Relaxed structures from a DFT study of a vacancy of Al next to a vacancy of N in AlN (P63mc)

They can include metastable forms, forms that only their symmetry keeps from distorting, and reference structures, such as a clean host or a free molecule. Many lattices were held, and may come from another functional. Learned potentials proposed many of the starting structures, and made any amorphous part.

A supercell with the defect (79 Al and 79 N atoms), relaxed in r2SCAN:
158
Lattice="-12.4285 0 0 6.2142 -5.3817 9.9579 -1.5536 13.4542 0" pbc="T T T"
Al -9.321 1.794 0.014
Al -6.214 1.801 0.009
Al -7.774 4.487 0.008
Al -9.312 7.172 0.01
Al -6.233 7.176 0.009
Al -10.868 9.878 0.019
Al -7.782 9.862 0.029
Al -4.66 9.883 0.004
Al -12.429 12.555 0.016
Al -9.331 12.555 0.034
Al -1.521 6.295 1.824
N 0.045 7.2 1.842
N -10.871 -0.906 1.912
N -7.777 -0.893 1.923
N -4.669 -0.896 1.857
N -1.545 -0.895 1.899
N -9.322 1.794 1.908
N -6.225 1.804 1.911
N -3.102 1.801 1.905
N 0.009 1.789 1.901
N -10.878 4.478 1.875
N -7.774 4.487 1.908
N -4.657 4.489 1.903
N -1.545 4.464 1.872
N -9.318 7.18 1.882
N -6.213 7.171 1.905
N -3.119 7.186 1.875
N -10.866 9.866 1.89
N -7.769 9.857 1.918
N -4.662 9.859 1.904
N -1.56 9.863 1.874
Al -10.864 0.885 2.495
Al -7.772 0.896 2.505
Al -4.669 0.887 2.455
Al -1.547 0.893 2.479
Al -9.331 3.591 2.51
Al -6.223 3.591 2.494
Al -3.108 3.589 2.465
Al 0.026 3.584 2.471
Al -7.788 6.283 2.503
Al -4.663 6.28 2.472
Al -9.333 8.961 2.505
Al -6.217 8.97 2.492
Al -3.095 8.99 2.474
Al -10.874 11.642 2.523
Al -1.551 11.648 2.502
Al -7.765 11.663 2.478
Al -4.67 11.674 2.451
Al -10.871 6.277 2.551
Al 0.001 8.973 2.555
N 1.683 6.174 4.339
N -0.023 9.132 4.344
N -9.296 -1.784 4.418
N -6.21 -1.795 4.392
N -3.116 -1.764 4.366
N -0.028 -1.763 4.397
N -7.755 0.892 4.408
N -4.673 0.902 4.375
N -1.555 0.916 4.386
N 1.574 0.876 4.399
N -9.307 3.54 4.408
N -6.201 3.597 4.399
N -3.099 3.605 4.375
N 0.023 3.555 4.373
N -7.749 6.28 4.392
N -4.641 6.288 4.38
N -9.319 8.964 4.394
N -6.205 8.974 4.395
N -3.123 9.01 4.376
Al -7.76 -0.901 4.993
Al -4.671 -0.894 4.965
Al -1.56 -0.886 4.974
Al 1.559 -0.93 4.977
Al 0.034 1.743 4.975
Al -9.305 1.773 5
Al -6.22 1.798 4.982
Al -3.128 1.76 4.961
Al -7.782 4.491 4.972
Al -4.662 4.493 4.988
Al 1.578 4.515 4.983
Al -9.38 7.157 4.975
Al -6.259 7.187 4.982
Al 1.515 9.824 4.976
Al -7.786 9.859 4.975
Al -4.688 9.927 4.971
Al -1.513 9.873 4.986
Al -1.517 4.135 5.103
Al -3.391 7.388 5.109
N -6.209 -3.596 6.877
N -3.102 -3.589 6.872
N -0.015 -3.573 6.89
N 3.11 -3.589 6.888
N -7.76 -0.89 6.918
N -4.655 -0.899 6.865
N -1.562 -0.886 6.875
N 1.548 -0.899 6.883
N -6.215 1.793 6.9
N -3.106 1.806 6.855
N -0.003 1.801 6.873
N 3.119 1.78 6.921
N -7.766 4.489 6.872
N -4.654 4.492 6.872
N -1.561 4.478 6.883
N 1.554 4.469 6.885
N -9.315 7.174 6.884
N -6.202 7.174 6.874
N -3.117 7.176 6.889
N -0.025 7.163 7.149
Al -4.649 0.889 7.45
Al 1.526 6.295 7.441
Al -0.005 8.941 7.443
Al -6.201 -1.81 7.454
Al -3.103 -1.792 7.468
Al -0.007 -1.793 7.469
Al 3.097 -1.813 7.453
Al -7.76 0.894 7.503
Al -1.555 0.899 7.466
Al 1.545 0.886 7.462
Al -6.219 3.603 7.453
Al -3.131 3.581 7.495
Al 0.032 3.591 7.5
Al 3.107 3.602 7.456
Al -7.779 6.287 7.464
Al -4.679 6.268 7.503
Al -1.533 6.293 7.499
Al -6.213 8.969 7.47
Al -3.091 9.001 7.504
Al 3.096 8.96 7.462
N -4.634 0.887 9.335
N -6.202 3.615 9.338
N -4.651 -4.491 9.369
N -1.557 -4.488 9.386
N 4.664 -4.482 9.373
N 1.544 -4.443 9.39
N -6.193 -1.812 9.352
N -3.103 -1.799 9.363
N -0.011 -1.783 9.374
N 3.095 -1.797 9.362
N -1.555 0.897 9.361
N 1.532 0.894 9.363
N -3.112 3.58 9.367
N -0.006 3.588 9.383
N 3.107 3.602 9.354
N -1.609 6.248 9.402
N -7.755 6.284 9.362
N -4.664 6.284 9.377
N 1.586 6.264 9.386
N 4.671 0.9 9.505
Al -0.007 7.176 9.844
Al 4.668 -0.981 9.894
Al -6.119 1.849 9.906
Al 3.041 1.837 9.898
Al -6.205 -3.607 9.956
Al 3.099 -3.6 9.951
Al -4.649 -0.901 9.955
Al 1.542 -0.903 9.952
Al 4.667 4.497 9.952
Al 3.112 7.171 9.955
